Relaxed crystal structures

PbTiO3 (Pcca), relaxed in r2SCAN:
{"group": "Pcca", "cell": {"a": 5.499, "b": 5.419, "c": 10.404}, "sites": [["Pb", "4e", 0.25, 0.5, 0.6117], ["Ti", "4d", 0.25, 0, 0.3584], ["O", "4c", 0, 0.8967, 0.25], ["O", "8f", 0.1236, 0.255, 0.4457]]}

PbTiO3 (P2/c), relaxed in r2SCAN:
{"group": "P2/c", "cell": {"a": 5.681, "b": 5.169, "c": 6.022, "beta": 105.38}, "sites": [["Pb", "2e", 0, 0.2089, 0.25], ["Ti", "2f", 0.5, 0.706, 0.25], ["O", "2b", 0.5, 0.5, 0], ["O", "4g", 0.2293, 0.1032, 0.6521]]}

SrTiO3 (C2/c), relaxed in r2SCAN:
{"group": "C2/c", "cell": {"a": 10.783, "b": 10.036, "c": 6.058, "beta": 105.51}, "sites": [["Sr", "4e", 0, 0.9086, 0.25], ["Sr", "4e", 0, 0.3114, 0.25], ["Ti", "8f", 0.2926, 0.0907, 0.2427], ["O", "8f", 0.1214, 0.1079, 0.1589], ["O", "8f", 0.366, 0.2402, 0.3517], ["O", "8f", 0.3515, 0.0253, -0.0057]]}

PbTiO3 (P2/c), relaxed in r2SCANh:
{"group": "P2/c", "cell": {"a": 5.661, "b": 5.165, "c": 6.004, "beta": 105.26}, "sites": [["Pb", "2e", 0, 0.2077, 0.25], ["Ti", "2f", 0.5, 0.7058, 0.25], ["O", "2b", 0.5, 0.5, 0], ["O", "4g", 0.2296, 0.1035, 0.6526]]}

PbTiO3 (Pbcm), relaxed in r2SCAN:
{"group": "Pbcm", "cell": {"a": 5.166, "b": 5.993, "c": 10.965}, "sites": [["Pb", "4c", 0.2091, 0.25, 0], ["Ti", "4d", 0.7067, 0.1307, 0.25], ["O", "4d", 0.515, 0.3928, 0.25], ["O", "8e", 0.896, 0.0954, 0.1145]]}
